Relaxed point defects in LiZrCuTe3 (Pnma)

Each is one defect in a periodic cell, named by the atoms that it adds and removes. Nearby atoms may have rearranged, and its site needn't be the most stable one. Unless it was free, the lattice is the bulk crystal's, which may come from another functional.

Te in place of one Li atom (Cu12Li11Te37Zr12, charge -1), loosely relaxed in r2SCAN:
72
Lattice="11.1711 0 0 0 12.1619 0 0 0 14.2486" pbc="T T T"
Te 8.274 0.784 0.282
Li 9.611 4.919 0.365
Li 9.583 9.13 0.417
Te 5.041 1.086 1.638
Te 5.008 5.13 1.634
Te 5.015 9.22 1.627
Te 0.889 1.129 1.694
Te 0.94 5.119 1.691
Te 0.94 9.197 1.668
Te 8.415 7.074 2.249
Te 8.405 11.186 2.414
Te 8.381 3.18 2.468
Cu 3.03 1.084 3.22
Cu 3.056 9.21 3.23
Cu 3.064 5.134 3.25
Zr 11.002 7.159 3.55
Zr 5.391 3.097 3.635
Zr 10.944 3.157 3.605
Zr 5.405 7.167 3.589
Zr 5.348 11.252 3.619
Zr 11.158 11.318 3.589
Cu 8.686 1.077 3.992
Cu 8.578 8.89 3.99
Cu 8.699 5.203 4.053
Te 2.815 7.183 4.831
Te 2.805 3.118 4.869
Te 2.777 11.231 4.86
Te 6.506 1.07 5.489
Te 6.504 5.163 5.49
Te 6.494 9.216 5.457
Te 10.552 9.219 5.5
Te 10.625 1.119 5.597
Te 10.675 5.213 5.595
Li 3.957 1.081 6.722
Li 3.942 5.102 6.692
Li 3.938 9.101 6.698
Li 7.196 3.071 7.567
Li 7.22 7.099 7.552
Li 7.257 11.135 7.599
Te 0.638 2.958 8.728
Te 0.657 7.003 8.7
Te 0.666 11.083 8.693
Te 4.661 11.084 8.709
Te 4.645 3.043 8.774
Te 4.682 7.04 8.775
Te 8.387 0.965 9.353
Te 8.399 5.025 9.389
Te 8.409 9.041 9.358
Cu 2.596 11.079 10.332
Cu 2.551 2.979 10.378
Cu 2.581 7.017 10.355
Zr 5.771 0.932 10.554
Zr 5.818 5.019 10.646
Zr 5.817 9.062 10.598
Zr 0.228 0.914 10.72
Zr 0.244 4.983 10.702
Zr 0.299 9.047 10.664
Cu 8.118 11.087 10.934
Cu 8.137 2.999 10.962
Cu 8.154 7.051 11.008
Te 2.844 9.058 11.948
Te 2.809 0.934 11.959
Te 2.823 5.001 11.977
Te 10.266 2.963 12.528
Te 10.272 11.022 12.459
Te 6.147 11.099 12.534
Te 6.193 2.949 12.578
Te 10.282 7.036 12.555
Te 6.205 7.053 12.614
Li 1.589 3.003 13.822
Li 1.634 7.09 13.825
Li 1.526 11.24 13.873

Te in place of one Li atom (Cu12Li11Te37Zr12, charge -3), loosely relaxed in r2SCAN:
72
Lattice="11.1711 0 0 0 12.1619 0 0 0 14.2486" pbc="T T T"
Te 8.051 0.997 0.109
Li 9.583 4.976 0.457
Li 9.563 9.206 0.47
Te 5.163 1.024 1.605
Te 5.045 5.069 1.625
Te 5.055 9.151 1.631
Te 0.939 5.083 1.698
Te 0.933 9.125 1.696
Te 0.935 1.025 1.791
Te 8.386 3.099 2.389
Te 8.431 7.122 2.363
Te 8.383 11.101 2.431
Cu 3.161 1.034 3.245
Cu 3.099 5.075 3.234
Cu 3.099 9.155 3.226
Zr 5.399 3.002 3.621
Zr 10.939 3.063 3.583
Zr 5.441 7.101 3.59
Zr 11.008 7.098 3.632
Zr 10.944 11.134 3.588
Zr 5.401 11.198 3.628
Cu 8.647 1.034 3.96
Cu 8.741 5.132 4.03
Cu 8.738 9.085 4.075
Te 2.848 7.119 4.818
Te 2.8 3.068 4.857
Te 2.791 11.161 4.853
Te 6.521 1.024 5.515
Te 6.534 5.082 5.469
Te 6.523 9.122 5.485
Te 10.587 1.018 5.575
Te 10.706 5.099 5.611
Te 10.722 9.095 5.621
Li 3.948 1.015 6.649
Li 3.96 5.086 6.632
Li 3.952 9.132 6.647
Li 7.204 7.092 7.535
Li 7.223 3.077 7.565
Li 7.205 11.11 7.578
Te 0.636 3.029 8.725
Te 4.637 3.093 8.693
Te 0.666 7.1 8.735
Te 0.639 11.137 8.724
Te 4.624 11.092 8.706
Te 4.661 7.078 8.755
Te 8.357 1.006 9.307
Te 8.41 9.08 9.342
Te 8.421 5.069 9.358
Cu 2.587 3.024 10.341
Cu 2.591 7.078 10.39
Cu 2.576 11.133 10.356
Zr 5.721 1.014 10.462
Zr 5.823 5.066 10.61
Zr 5.819 9.094 10.608
Zr 0.2 0.988 10.724
Zr 0.271 5.045 10.689
Zr 0.265 9.123 10.714
Cu 8.121 3.024 10.934
Cu 8.118 11.129 10.9
Cu 8.17 7.082 10.993
Te 2.78 1.004 11.966
Te 2.82 5.032 11.981
Te 2.819 9.118 11.988
Te 6.142 2.936 12.507
Te 10.246 3.052 12.5
Te 6.155 11.233 12.487
Te 10.22 11.155 12.501
Te 6.222 7.078 12.604
Te 10.287 7.089 12.563
Li 1.486 2.941 13.934
Li 1.613 7.094 13.86
Li 1.46 11.276 13.949

Te in place of one Li atom (Cu12Li11Te37Zr12, charge -2, atomic moments summing to 0.6 μB), loosely relaxed in r2SCAN:
72
Lattice="11.1711 0 0 0 12.1619 0 0 0 14.2486" pbc="T T T"
Te 8.125 0.956 0.184
Li 9.588 4.995 0.436
Li 9.577 9.172 0.44
Te 5.082 1.036 1.634
Te 5.026 5.075 1.625
Te 5.024 9.156 1.629
Te 0.939 5.074 1.699
Te 0.933 9.133 1.692
Te 0.92 1.029 1.757
Te 8.417 7.103 2.326
Te 8.372 3.142 2.421
Te 8.375 11.101 2.406
Cu 3.086 5.083 3.24
Cu 3.076 9.154 3.236
Cu 3.097 1.043 3.253
Zr 5.383 3.028 3.632
Zr 10.936 3.064 3.58
Zr 5.419 7.107 3.592
Zr 10.998 7.098 3.599
Zr 5.365 11.196 3.628
Zr 10.963 11.158 3.576
Cu 8.641 1.038 3.94
Cu 8.704 5.166 4.042
Cu 8.696 9.039 4.024
Te 2.828 7.119 4.828
Te 2.796 3.078 4.87
Te 2.782 11.165 4.861
Te 6.51 1.027 5.492
Te 6.515 5.097 5.484
Te 6.518 9.141 5.469
Te 10.578 1.026 5.563
Te 10.679 5.111 5.596
Te 10.661 9.11 5.585
Li 3.947 1.028 6.653
Li 3.951 5.095 6.662
Li 3.951 9.115 6.65
Li 7.215 7.105 7.536
Li 7.222 3.071 7.563
Li 7.227 11.122 7.576
Te 0.65 3.019 8.719
Te 4.649 3.09 8.722
Te 0.674 7.082 8.716
Te 0.665 11.136 8.711
Te 4.64 11.091 8.7
Te 4.683 7.086 8.774
Te 8.383 1 9.322
Te 8.413 5.068 9.372
Te 8.412 9.081 9.36
Cu 2.585 3.025 10.351
Cu 2.595 7.074 10.377
Cu 2.594 11.127 10.353
Zr 5.746 0.98 10.5
Zr 5.824 5.062 10.625
Zr 5.822 9.111 10.609
Zr 0.224 0.987 10.725
Zr 0.273 5.041 10.695
Zr 0.293 9.113 10.697
Cu 8.137 3.027 10.936
Cu 8.13 11.125 10.918
Cu 8.161 7.08 11.003
Te 2.797 0.997 11.96
Te 2.834 5.037 11.977
Te 2.842 9.113 11.98
Te 6.181 2.967 12.538
Te 10.264 3.04 12.51
Te 10.256 11.11 12.486
Te 6.166 11.182 12.519
Te 6.214 7.087 12.612
Te 10.288 7.086 12.559
Li 1.623 7.092 13.848
Li 1.526 2.951 13.914
Li 1.504 11.259 13.922

Te in place of one Cu atom (Cu11Li12Te37Zr12, charge +1), relaxed in r2SCAN:
72
Lattice="11.1711 0 0 0 12.1619 0 0 0 14.2486" pbc="T T T"
Li 9.385 1.129 0.309
Li 9.526 5.089 0.424
Li 9.532 9.184 0.434
Te 6.403 0.96 1.308
Te 5.042 5.056 1.523
Te 5.055 9.084 1.537
Te 3.694 0.98 1.687
Te 0.897 5.034 1.719
Te 0.91 9.128 1.726
Te 0.582 0.994 1.813
Te 8.456 7.076 2.432
Te 8.526 3.152 2.534
Te 8.528 10.942 2.604
Cu 3.09 5.027 3.149
Cu 3.104 9.091 3.167
Zr 5.407 2.877 3.321
Zr 5.415 11.261 3.326
Zr 5.516 7.058 3.55
Zr 11.119 7.097 3.66
Zr 11.148 3.076 3.793
Zr 11.148 11.117 3.796
Cu 8.742 0.993 4.033
Cu 8.723 5.155 4.156
Cu 8.721 8.923 4.215
Te 2.846 3.08 4.815
Te 2.862 7.057 4.75
Te 2.852 11.052 4.833
Te 6.443 0.997 5.353
Te 6.419 4.95 5.395
Te 6.411 9.172 5.403
Te 10.611 1.007 5.727
Te 10.69 5.137 5.719
Te 10.723 9.025 5.726
Li 3.892 1.016 6.624
Li 3.869 5.02 6.738
Li 3.844 9.19 6.766
Li 7.117 7.085 7.462
Li 7.134 3.054 7.569
Li 7.12 11.127 7.554
Te 4.554 7.11 8.745
Te 4.557 3.039 8.78
Te 0.512 3.069 8.807
Te 0.525 7.123 8.811
Te 0.51 11.169 8.807
Te 4.557 11.177 8.788
Te 8.304 1.015 9.393
Te 8.305 5.089 9.379
Te 8.306 9.126 9.387
Cu 2.474 3.064 10.39
Cu 2.49 7.115 10.393
Cu 2.464 11.165 10.401
Zr 5.717 1.027 10.612
Zr 5.712 5.093 10.594
Zr 5.714 9.111 10.589
Zr 0.121 1.031 10.774
Zr 0.134 5.091 10.778
Zr 0.127 9.144 10.783
Cu 8.048 3.06 10.972
Cu 8.062 7.107 10.997
Cu 8.049 11.151 10.995
Te 2.702 1.033 11.995
Te 2.724 5.086 11.994
Te 2.719 9.136 11.998
Te 6.09 3.065 12.572
Te 10.127 3.082 12.607
Te 6.095 7.102 12.583
Te 10.142 7.124 12.624
Te 6.069 11.137 12.564
Te 10.126 11.179 12.627
Li 1.548 3.042 13.825
Li 1.562 7.1 13.826
Li 1.549 11.157 13.833

Te in place of one Zr atom (Cu12Li12Te37Zr11, charge -1, atomic moments summing to 0.7 μB), relaxed in r2SCAN:
72
Lattice="11.1711 0 0 0 12.1619 0 0 0 14.2486" pbc="T T T"
Li 9.584 1.019 0.28
Li 9.577 9.17 0.415
Li 9.557 5.063 0.451
Te 5.01 1.017 1.601
Te 5.008 5.071 1.612
Te 5.007 9.121 1.616
Te 0.925 1.006 1.655
Te 0.945 5.048 1.676
Te 0.941 9.12 1.676
Te 8.395 3.033 2.276
Te 8.39 7.105 2.29
Te 8.394 11.167 2.279
Cu 3.049 1.026 3.2
Cu 3.066 5.076 3.235
Cu 3.063 9.13 3.237
Zr 10.968 3.02 3.519
Zr 10.971 7.091 3.519
Zr 10.968 11.153 3.518
Zr 5.38 3.032 3.594
Zr 5.385 7.091 3.602
Zr 5.382 11.156 3.593
Cu 8.641 1.02 3.909
Cu 8.643 5.064 3.881
Cu 8.646 9.142 3.889
Te 2.807 3.04 4.834
Te 2.809 7.101 4.845
Te 2.808 11.17 4.831
Te 6.512 1.011 5.447
Te 6.524 5.057 5.445
Te 6.526 9.124 5.446
Te 10.595 1.009 5.514
Te 10.589 5.061 5.5
Te 10.592 9.121 5.503
Li 3.994 5.056 6.723
Li 3.987 9.135 6.7
Li 3.988 1.024 6.752
Li 7.122 3.058 7.646
Li 7.188 7.12 7.564
Li 7.177 11.108 7.649
Te 0.629 3.222 8.686
Te 0.575 7.113 8.746
Te 0.7 11.012 8.748
Te 4.585 3.054 8.817
Te 4.636 7.111 8.777
Te 4.634 11.129 8.802
Te 8.218 1.011 9.324
Te 8.336 5.103 9.359
Te 8.363 9.092 9.404
Cu 2.536 7.076 10.339
Te 0.169 1.059 10.489
Cu 2.485 2.966 10.476
Cu 2.611 11.076 10.488
Zr 5.777 5.069 10.633
Zr 5.728 1.009 10.703
Zr 5.794 9.129 10.654
Zr 0.21 5.128 10.791
Zr 0.221 9.079 10.814
Cu 8.067 3.06 10.924
Cu 8.119 7.082 11.022
Cu 8.076 11.153 10.955
Te 2.793 5.072 11.981
Te 2.794 9.026 12.041
Te 3.088 0.982 12.128
Te 10.188 3.115 12.526
Te 10.21 11.118 12.534
Te 6.218 3.096 12.63
Te 6.165 7.085 12.628
Te 10.202 7.092 12.638
Te 6.219 11.099 12.652
Li 1.638 2.98 13.65
Li 1.638 11.18 13.627
Li 1.607 7.052 13.863

Li in place of one Te atom (Cu12Li13Te35Zr12, charge +1), loosely relaxed in r2SCAN:
72
Lattice="11.1711 0 0 0 12.1619 0 0 0 14.2486" pbc="T T T"
Li 9.777 1.019 0.368
Li 9.536 5.108 0.404
Li 9.535 9.083 0.406
Li 5.357 1.077 0.783
Te 5.019 4.984 1.614
Te 5.01 9.182 1.613
Te 1.099 1.01 1.692
Te 0.93 5.084 1.675
Te 0.931 9.095 1.674
Te 8.313 3.017 2.223
Te 8.318 11.169 2.234
Te 8.344 7.097 2.308
Cu 3.954 1.011 3.203
Cu 3.091 5.074 3.239
Cu 3.088 9.114 3.245
Zr 10.989 3.008 3.466
Zr 5.356 7.086 3.543
Zr 10.925 7.093 3.513
Zr 10.98 11.169 3.467
Zr 5.57 3.131 3.691
Zr 5.565 11.052 3.669
Cu 8.635 1.018 3.858
Cu 8.566 4.991 3.882
Cu 8.579 9.189 3.888
Te 2.848 2.956 4.704
Te 2.852 11.238 4.708
Te 2.79 7.093 4.841
Te 10.604 1.01 5.446
Te 10.574 5.024 5.445
Te 6.581 1.006 5.496
Te 6.52 5.129 5.52
Te 6.517 9.056 5.507
Te 10.583 9.156 5.453
Li 3.848 4.93 6.579
Li 3.858 9.248 6.574
Li 3.948 1.011 6.662
Li 7.174 2.999 7.624
Li 7.174 11.196 7.622
Li 7.19 7.103 7.747
Te 0.526 7.097 8.747
Te 0.52 3.038 8.754
Te 4.602 3.055 8.808
Te 4.612 7.103 8.831
Te 4.603 11.144 8.81
Te 0.525 11.156 8.753
Te 8.31 1.007 9.477
Te 8.309 5.032 9.466
Te 8.31 9.148 9.47
Cu 2.473 3.029 10.361
Cu 2.475 7.089 10.364
Cu 2.475 11.148 10.362
Zr 5.696 1.016 10.645
Zr 0.141 1.015 10.727
Zr 0.159 5.072 10.718
Zr 5.707 5.091 10.686
Zr 0.159 9.121 10.72
Zr 5.71 9.112 10.692
Cu 8.039 7.089 11.028
Cu 8.028 3.02 11.091
Cu 8.025 11.161 11.098
Te 2.718 1.009 11.98
Te 2.736 5.059 11.967
Te 2.735 9.119 11.97
Te 10.19 3.056 12.583
Te 10.191 7.098 12.567
Te 10.189 11.145 12.588
Te 6.058 3.028 12.675
Te 6.109 7.098 12.659
Te 6.056 11.169 12.681
Li 1.544 3.057 13.84
Li 1.572 7.091 13.796
Li 1.546 11.125 13.844

Li in place of one Te atom (Cu12Li13Te35Zr12, charge +3), relaxed in r2SCAN:
72
Lattice="11.1711 0 0 0 12.1619 0 0 0 14.2486" pbc="T T T"
Li 9.7 1.014 0.384
Li 9.573 5.114 0.359
Li 9.571 9.086 0.363
Te 1.121 1.005 1.621
Te 5.099 4.991 1.601
Te 5.09 9.21 1.594
Te 0.997 5.096 1.657
Te 0.995 9.09 1.661
Te 8.368 3.084 2.249
Te 8.418 7.103 2.316
Te 8.359 11.124 2.263
Cu 3.145 5.078 3.199
Cu 3.143 9.132 3.2
Zr 11.04 3.076 3.436
Zr 11.017 11.127 3.437
Zr 5.408 7.102 3.477
Zr 10.994 7.102 3.512
Cu 8.785 1.033 3.772
Zr 5.727 3.377 3.829
Zr 5.707 10.811 3.832
Cu 8.64 5.041 3.927
Cu 8.639 9.159 3.931
Cu 1.757 1.022 4.142
Te 3.064 3.087 4.847
Te 2.864 7.103 4.792
Te 3.058 11.111 4.857
Te 6.608 1.01 5.301
Te 10.657 1.011 5.463
Te 10.662 5.033 5.46
Te 10.666 9.155 5.462
Te 6.615 5.27 5.581
Te 6.61 8.924 5.584
Li 4.068 1.013 6.716
Li 3.753 5.067 6.841
Li 3.756 9.122 6.842
Li 7.214 3.016 7.665
Li 7.217 11.153 7.68
Li 7.257 7.089 7.921
Te 0.528 3.043 8.723
Te 0.541 7.096 8.72
Te 0.529 11.152 8.725
Te 4.634 3.05 8.799
Te 4.619 7.096 8.822
Te 4.636 11.142 8.802
Te 8.337 1.007 9.43
Te 8.342 5.019 9.476
Te 8.343 9.151 9.482
Cu 2.484 3.052 10.319
Cu 2.486 11.115 10.321
Cu 2.475 7.08 10.357
Zr 5.714 1.013 10.608
Zr 0.105 1.014 10.685
Zr 0.166 5.07 10.705
Zr 5.718 5.087 10.679
Zr 0.167 9.118 10.705
Zr 5.717 9.094 10.684
Cu 8.057 7.082 11.034
Cu 8.064 2.996 11.068
Cu 8.062 11.18 11.066
Te 2.7 1.005 11.909
Te 2.765 5.051 11.945
Te 2.767 9.117 11.944
Te 10.196 3.047 12.576
Te 10.208 7.1 12.563
Te 10.197 11.147 12.573
Te 6.112 3.045 12.663
Te 6.126 7.087 12.669
Te 6.111 11.139 12.663
Li 1.612 7.091 13.739
Li 1.532 3.151 13.758
Li 1.535 11.025 13.754
Li 4.625 1.011 13.854

Li in place of one Te atom (Cu12Li13Te35Zr12, charge +2, atomic moments summing to 0.6 μB), relaxed in r2SCAN:
72
Lattice="11.1711 0 0 0 12.1619 0 0 0 14.2486" pbc="T T T"
Li 9.694 1.016 0.439
Li 9.558 5.115 0.401
Li 9.555 9.08 0.402
Te 1.119 1.007 1.635
Te 5.045 5.048 1.565
Te 5.033 9.16 1.567
Te 0.98 5.1 1.652
Te 0.975 9.09 1.653
Te 8.375 3.104 2.257
Te 8.432 7.101 2.338
Te 8.367 11.102 2.265
Cu 3.118 5.084 3.197
Cu 3.108 9.117 3.2
Zr 11.045 3.085 3.45
Zr 11.026 7.104 3.536
Zr 11.024 11.119 3.453
Zr 5.466 7.098 3.555
Cu 8.784 1.029 3.759
Zr 5.693 3.481 3.793
Zr 5.683 10.715 3.796
Cu 8.637 5.049 3.952
Cu 8.634 9.15 3.955
Cu 1.746 1.024 4.162
Te 2.842 7.099 4.813
Te 3.031 3.106 4.858
Te 3.029 11.098 4.856
Te 6.545 1.015 5.201
Te 10.633 1.013 5.47
Te 10.661 5.03 5.479
Te 10.66 9.158 5.482
Te 6.634 5.265 5.637
Te 6.628 8.929 5.639
Li 4.071 1.01 6.656
Li 3.805 5.094 6.774
Li 3.807 9.097 6.764
Li 7.187 2.973 7.535
Li 7.188 11.201 7.547
Li 7.255 7.089 7.89
Te 0.534 3.042 8.738
Te 0.539 7.096 8.737
Te 0.535 11.152 8.739
Te 4.644 3.054 8.801
Te 4.619 7.096 8.836
Te 4.643 11.138 8.802
Te 8.339 1.003 9.413
Te 8.346 5.006 9.473
Te 8.347 9.159 9.476
Cu 2.496 3.05 10.324
Cu 2.496 11.117 10.325
Cu 2.476 7.081 10.366
Zr 5.728 1.013 10.597
Zr 0.112 1.013 10.697
Zr 0.17 5.07 10.718
Zr 5.737 5.09 10.677
Zr 0.168 9.119 10.718
Zr 5.735 9.092 10.678
Cu 8.071 7.081 11.022
Cu 8.079 2.984 11.069
Cu 8.076 11.182 11.069
Te 2.705 1.005 11.922
Te 2.769 5.05 11.954
Te 2.768 9.118 11.952
Te 10.207 3.042 12.585
Te 10.212 7.097 12.573
Te 10.204 11.151 12.585
Te 6.121 3.047 12.658
Te 6.145 7.089 12.664
Te 6.119 11.136 12.66
Li 1.542 3.155 13.783
Li 1.625 7.092 13.762
Li 1.544 11.024 13.78
Li 4.656 1.01 13.857

Li in place of one Zr atom (Cu12Li13Te36Zr11, charge -3), relaxed in r2SCAN:
72
Lattice="11.1711 0 0 0 12.1619 0 0 0 14.2486" pbc="T T T"
Li 9.655 1.014 0.187
Li 9.619 5.126 0.217
Li 9.637 9.075 0.213
Te 5.034 1.017 1.625
Te 5.026 5.072 1.632
Te 5.026 9.12 1.633
Te 0.94 1.007 1.686
Te 0.943 5.057 1.687
Te 0.945 9.116 1.687
Te 8.396 3.036 2.298
Te 8.405 7.1 2.281
Te 8.396 11.163 2.297
Cu 3.071 1.025 3.217
Cu 3.065 5.082 3.226
Cu 3.068 9.126 3.231
Zr 10.958 3.034 3.525
Zr 10.971 7.089 3.523
Zr 10.959 11.149 3.524
Zr 5.408 3.036 3.616
Zr 5.405 7.09 3.62
Zr 5.41 11.15 3.613
Cu 8.635 1.02 3.92
Cu 8.64 5.073 3.9
Cu 8.646 9.131 3.901
Te 2.826 3.049 4.837
Te 2.828 11.161 4.836
Te 2.826 7.102 4.852
Te 6.512 1.011 5.482
Te 10.599 1.009 5.515
Te 6.523 5.065 5.475
Te 10.596 5.062 5.512
Te 6.527 9.119 5.473
Te 10.603 9.118 5.51
Li 3.947 1.018 6.783
Li 3.964 5.063 6.776
Li 3.966 9.134 6.761
Li 7.176 7.103 7.699
Li 7.195 2.972 7.758
Li 7.212 11.208 7.754
Te 0.658 3.06 8.72
Te 0.665 11.117 8.727
Te 4.63 3.051 8.78
Te 0.509 7.089 8.798
Te 4.611 7.11 8.785
Te 4.643 11.145 8.778
Te 8.31 1.01 9.447
Te 8.319 5.061 9.387
Te 8.341 9.124 9.403
Cu 2.54 3.024 10.419
Cu 2.478 7.087 10.368
Cu 2.563 11.129 10.409
Li 0.202 0.997 10.737
Zr 5.692 1.012 10.7
Zr 0.212 4.922 10.675
Zr 5.735 5.054 10.652
Zr 5.754 9.142 10.659
Zr 0.22 9.254 10.677
Cu 8.102 3.056 11.019
Cu 8.061 7.09 10.992
Cu 8.106 11.138 11.03
Te 2.954 1.001 11.99
Te 2.798 5.08 11.974
Te 2.806 9.083 11.984
Te 10.228 7.09 12.503
Te 6.173 3.08 12.638
Te 10.174 3.106 12.638
Te 6.143 7.092 12.625
Te 6.176 11.113 12.647
Te 10.189 11.088 12.634
Li 1.612 2.923 13.492
Li 1.62 11.248 13.511
Li 1.559 7.086 13.693

Li in place of one Zr atom (Cu12Li13Te36Zr11, charge -2, atomic moments summing to 0.7 μB), loosely relaxed in r2SCAN:
72
Lattice="11.1711 0 0 0 12.1619 0 0 0 14.2486" pbc="T T T"
Li 9.639 1.025 0.237
Li 9.599 5.105 0.279
Li 9.608 9.106 0.283
Te 5.031 1.014 1.632
Te 5.024 5.069 1.637
Te 5.023 9.119 1.636
Te 0.933 1.006 1.69
Te 0.933 5.054 1.69
Te 0.938 9.116 1.691
Te 8.391 3.035 2.293
Te 8.4 7.098 2.276
Te 8.391 11.165 2.295
Cu 3.069 1.018 3.223
Cu 3.062 5.075 3.229
Cu 3.067 9.12 3.235
Zr 10.955 3.037 3.528
Zr 10.969 7.091 3.524
Zr 10.955 11.151 3.527
Zr 5.4 3.034 3.606
Zr 5.398 7.089 3.61
Zr 5.402 11.146 3.605
Cu 8.637 1.02 3.917
Cu 8.638 5.071 3.893
Cu 8.642 9.13 3.892
Te 2.819 3.044 4.839
Te 2.821 11.156 4.839
Te 2.819 7.097 4.852
Te 6.507 1.009 5.472
Te 10.602 1.011 5.509
Te 6.518 5.062 5.468
Te 10.595 5.065 5.5
Te 6.523 9.116 5.465
Te 10.601 9.118 5.496
Li 3.95 1.011 6.73
Li 3.966 5.048 6.728
Li 3.967 9.122 6.709
Li 7.187 7.105 7.625
Li 7.2 2.973 7.678
Li 7.231 11.206 7.68
Te 0.646 3.086 8.736
Te 0.646 11.114 8.742
Te 4.636 3.036 8.798
Te 0.542 7.105 8.778
Te 4.633 7.095 8.791
Te 4.671 11.123 8.78
Te 8.339 1.017 9.428
Te 8.338 5.069 9.397
Te 8.356 9.119 9.409
Cu 2.517 3.04 10.424
Cu 2.489 7.1 10.366
Cu 2.553 11.128 10.392
Zr 5.723 1 10.686
Zr 0.177 4.966 10.68
Zr 5.747 5.063 10.653
Zr 5.761 9.136 10.661
Zr 0.179 9.243 10.684
Li 0.173 1.019 10.77
Cu 8.116 3.053 11.019
Cu 8.082 7.095 11.007
Cu 8.135 11.152 11.023
Te 2.957 1.001 11.959
Te 2.786 5.09 11.975
Te 2.801 9.1 11.981
Te 10.247 7.101 12.515
Te 6.161 3.058 12.614
Te 10.18 3.124 12.635
Te 6.147 7.08 12.621
Te 6.188 11.108 12.627
Te 10.199 11.084 12.642
Li 1.609 2.907 13.566
Li 1.623 11.236 13.606
Li 1.574 7.08 13.792

Cu in place of one Te atom (Cu13Li12Te35Zr12, charge +1), relaxed in r2SCAN:
72
Lattice="11.1711 0 0 0 12.1619 0 0 0 14.2486" pbc="T T T"
Li 9.661 1.02 0.276
Li 9.51 5.143 0.287
Li 9.507 9.054 0.299
Te 0.957 1.01 1.638
Te 0.881 5.075 1.629
Te 4.971 5.05 1.576
Te 0.885 9.107 1.632
Te 4.969 9.137 1.576
Te 8.248 3.029 2.217
Te 8.251 11.157 2.232
Te 8.323 7.093 2.289
Cu 6.421 1.016 2.561
Cu 3.032 5.091 3.194
Cu 3.034 9.103 3.198
Zr 10.977 3.003 3.446
Zr 10.963 11.182 3.442
Cu 4.134 1.009 3.488
Zr 5.319 7.091 3.531
Zr 10.901 7.094 3.484
Zr 5.537 3.293 3.729
Zr 5.54 10.887 3.736
Cu 8.611 1.025 3.903
Cu 8.521 4.995 3.892
Cu 8.53 9.179 3.894
Te 2.809 2.964 4.668
Te 2.815 11.228 4.684
Te 2.758 7.097 4.818
Te 10.553 5.012 5.433
Te 10.56 9.167 5.432
Te 10.589 1.011 5.45
Te 6.565 1.01 5.555
Te 6.524 5.205 5.563
Te 6.53 8.969 5.564
Li 3.824 4.961 6.648
Li 3.838 9.22 6.647
Li 3.926 1.014 6.708
Li 7.198 2.99 7.656
Li 7.195 11.199 7.656
Li 7.212 7.092 7.785
Te 0.544 3.038 8.711
Te 0.545 7.098 8.705
Te 0.545 11.159 8.713
Te 4.611 3.045 8.779
Te 4.604 7.099 8.785
Te 4.61 11.151 8.782
Te 8.339 1.007 9.45
Te 8.339 5.039 9.425
Te 8.338 9.14 9.424
Cu 2.484 3.027 10.333
Cu 2.482 7.087 10.338
Cu 2.483 11.148 10.337
Zr 5.728 5.076 10.647
Zr 5.73 9.122 10.647
Zr 0.157 1.016 10.701
Zr 5.727 1.017 10.659
Zr 0.173 5.068 10.68
Zr 0.174 9.126 10.682
Cu 8.037 3.031 11.041
Cu 8.048 7.09 10.993
Cu 8.037 11.147 11.044
Te 2.74 1.01 11.946
Te 2.747 5.058 11.938
Te 2.747 9.119 11.939
Te 10.2 3.066 12.549
Te 10.198 7.102 12.527
Te 6.089 3.044 12.642
Te 6.125 7.096 12.631
Te 6.089 11.147 12.646
Te 10.199 11.137 12.551
Li 1.586 7.095 13.734
Li 1.574 3.025 13.783
Li 1.575 11.159 13.784

Cu in place of one Te atom (Cu13Li12Te35Zr12, charge +3), loosely relaxed in r2SCAN:
72
Lattice="11.1711 0 0 0 12.1619 0 0 0 14.2486" pbc="T T T"
Li 9.61 1.013 0.221
Li 9.438 5.14 0.226
Li 9.452 9.047 0.231
Te 4.915 5.069 1.492
Te 4.913 9.122 1.502
Te 0.891 0.999 1.63
Te 0.82 5.061 1.604
Te 0.826 9.12 1.615
Te 8.167 3.014 2.228
Te 8.285 7.094 2.26
Te 8.179 11.166 2.255
Cu 6.519 1.01 2.795
Cu 2.986 5.095 3.121
Cu 2.987 9.097 3.138
Zr 11.005 3 3.472
Zr 5.277 7.088 3.464
Zr 10.859 7.097 3.466
Zr 10.967 11.182 3.471
Zr 5.506 3.405 3.69
Zr 5.501 10.763 3.71
Cu 8.719 1.029 3.903
Cu 8.482 4.993 3.871
Cu 8.485 9.176 3.885
Cu 4.243 1.01 4.025
Te 2.76 3.014 4.663
Te 2.768 11.179 4.69
Te 2.723 7.092 4.756
Te 10.502 5.027 5.428
Te 10.505 9.156 5.438
Te 6.483 1.013 5.464
Te 10.605 1.005 5.505
Te 6.48 5.242 5.529
Te 6.486 8.932 5.548
Li 3.73 5.004 6.699
Li 3.747 9.143 6.697
Li 3.71 1.002 6.932
Li 7.229 11.073 7.647
Li 7.235 3.107 7.654
Li 7.263 7.079 7.792
Te 0.605 3.025 8.672
Te 4.648 3.057 8.741
Te 0.615 7.08 8.673
Te 0.61 11.131 8.672
Te 4.647 11.133 8.75
Te 4.641 7.094 8.774
Te 8.34 1.024 9.335
Te 8.385 5.064 9.411
Te 8.379 9.132 9.403
Cu 2.538 3.028 10.316
Cu 2.535 7.079 10.339
Cu 2.537 11.133 10.322
Zr 5.722 1.009 10.627
Zr 5.747 5.07 10.64
Zr 5.745 9.111 10.64
Zr 0.203 0.996 10.655
Zr 0.214 5.052 10.652
Zr 0.214 9.104 10.651
Cu 8.071 3.025 10.967
Cu 8.087 7.107 10.978
Cu 8.073 11.188 10.951
Te 2.782 0.998 11.92
Te 2.788 5.041 11.934
Te 2.789 9.111 11.935
Te 10.223 3.031 12.484
Te 10.246 7.083 12.491
Te 10.219 11.13 12.484
Te 6.154 3.032 12.616
Te 6.169 7.09 12.619
Te 6.158 11.153 12.611
Li 1.598 3.006 13.8
Li 1.63 7.086 13.766
Li 1.606 11.153 13.796
